Relaxed structures: PbSnO3/SrHf0.75Sn0.25O3 on Ba0.5Pb0.5SnO3(001)

Each layer is strained to the substrate's lattice, and an alloy is one ordered cell. In a superlattice, the layers' middles were held while the interfaces relaxed.

A superlattice of the two layers (Hf10O72Pb11Sn14Sr13), relaxed in r2SCAN:
120
Lattice="5.801 0 0 0 5.801 0 0.0076 0.0192 48.5405" pbc="T T T"
O 4.2 1.272 0.194
O 4.524 4.18 0.185
Pb 2.976 0.173 2.007
O 2.603 2.785 2.018
Pb 5.724 3.089 2.007
O 0.347 5.639 2.004
O 4.285 1.362 3.724
O 4.426 4.265 3.723
Sn 0 0.014 4.029
Sn 2.905 2.912 4.034
O 1.452 1.432 4.336
O 1.456 4.339 4.342
Pb 2.814 0.123 6.036
O 3.281 2.799 6.044
Pb 0.085 3.031 6.036
O 5.424 5.693 6.044
O 1.448 1.452 7.724
O 1.452 4.353 7.724
Sn 2.901 2.901 8.058
Sn 5.801 5.801 8.058
O 4.349 1.448 8.392
O 4.353 4.349 8.392
O 2.51 2.899 10.073
Pb 5.71 2.901 10.073
O 0.39 5.8 10.073
Pb 2.992 5.801 10.073
O 4.349 1.448 11.754
O 4.353 4.349 11.754
Sn 2.901 2.9 12.087
Sn 5.801 5.801 12.087
O 1.448 1.452 12.421
O 1.452 4.353 12.421
Pb 0.091 2.9 14.102
O 3.291 2.902 14.102
Pb 2.809 5.801 14.102
O 5.411 5.802 14.102
O 1.43 1.461 15.788
O 1.467 4.358 15.79
Sn 2.904 2.901 16.114
Sn 5.798 5.806 16.113
O 4.296 1.383 16.436
O 4.408 4.282 16.434
Pb 2.983 0.109 18.136
O 2.526 2.794 18.131
Pb 5.727 3.033 18.129
O 0.361 5.678 18.134
O 4.207 1.309 19.879
O 4.449 4.245 19.852
Sn 2.895 2.921 20.149
Sn 0.006 0.01 20.155
O 1.358 1.538 20.489
O 1.546 4.448 20.491
Sr 2.879 0.115 22.164
O 3.245 2.843 22.159
Pb 0.102 2.929 22.158
O 5.413 5.804 22.154
O 1.281 1.637 23.94
O 1.651 4.559 23.957
Hf 2.918 2.908 24.211
Hf 5.8 5.787 24.197
O 4.178 1.286 24.489
O 4.508 4.208 24.528
O 0.395 0.101 26.223
Sr 5.774 2.762 26.236
O 2.5 2.971 26.241
Sr 2.923 5.672 26.24
O 4.203 1.311 27.968
O 4.499 4.204 27.955
Sn 2.905 2.906 28.255
Hf 5.803 5.806 28.252
O 1.607 4.502 28.54
O 1.311 1.605 28.554
Sr 2.878 0.146 30.268
O 3.306 2.832 30.271
Sr 0.036 3.042 30.27
O 5.406 5.724 30.278
O 1.272 1.641 32.018
O 1.635 4.54 32.02
Hf 2.903 2.908 32.306
Hf 5.804 5.808 32.306
O 4.172 1.276 32.593
O 4.535 4.175 32.595
O 0.401 0.09 34.337
Sr 5.77 2.774 34.344
O 2.503 2.986 34.345
Sr 2.929 5.67 34.347
O 4.203 1.316 36.073
O 4.498 4.21 36.067
Sn 2.905 2.911 36.365
Hf 5.805 5.811 36.365
O 1.311 1.611 36.663
O 1.606 4.506 36.657
Sr 2.88 0.151 38.383
O 3.306 2.835 38.385
Sr 0.039 3.048 38.386
O 5.408 5.731 38.393
O 1.274 1.647 40.132
O 1.637 4.547 40.134
Hf 2.906 2.914 40.418
Hf 5.805 5.815 40.42
O 4.173 1.282 40.706
O 4.538 4.181 40.709
O 0.4 0.097 42.45
Sr 5.772 2.779 42.457
O 2.504 2.995 42.452
Sr 2.929 5.676 42.458
O 4.199 1.32 44.184
O 4.499 4.215 44.183
Sn 2.901 2.917 44.465
Hf 0.007 5.817 44.474
O 1.309 1.622 44.758
O 1.608 4.514 44.752
Sr 2.882 0.152 46.483
O 3.293 2.847 46.481
Sr 0.025 3.04 46.492
O 5.419 5.753 46.498
O 1.348 1.565 48.198
O 1.566 4.477 48.191
Sn 0.02 0.036 48.503
Hf 2.886 2.945 48.5
